Relaxed crystal structures

CdIn4As4Se (R3m), relaxed in r2SCAN:
{"group": "R3m", "cell": {"a": 4.319, "c": 53.092}, "sites": [["Cd", "3a", 0, 0, 0], ["In", "3a", 0, 0, 0.1983], ["In", "3a", 0, 0, 0.3986], ["In", "3a", 0, 0, 0.5978], ["In", "3a", 0, 0, 0.7984], ["As", "3a", 0, 0, 0.049], ["As", "3a", 0, 0, 0.2484], ["As", "3a", 0, 0, 0.4488], ["As", "3a", 0, 0, 0.8486], ["Se", "3a", 0, 0, 0.6473]]}

ZnAlAsSe (R3m), relaxed in r2SCANh:
{"group": "R3m", "cell": {"a": 4.006, "c": 19.614}, "sites": [["Zn", "3a", 0, 0, 0], ["Al", "3a", 0, 0, 0.4962], ["As", "3a", 0, 0, 0.1236], ["Se", "3a", 0, 0, 0.6204]]}

As2Se5 (P-1), relaxed in r2SCAN:
{"group": "P-1", "cell": {"a": 5.8, "b": 7.999, "c": 11.074, "alpha": 68.92, "beta": 84.06, "gamma": 71.12}, "sites": [["As", "2i", 0.711, 0.0808, 0.3214], ["As", "2i", 0.6278, 0.6598, 0.2877], ["Se", "2i", 0.5892, 0.9818, 0.1622], ["Se", "2i", 0.0198, 0.7989, 0.4478], ["Se", "2i", 0.2177, 0.6374, 0.3084], ["Se", "2i", 0.9625, 0.2593, 0.1828], ["Se", "2i", 0.6502, 0.547, 0.1096]]}
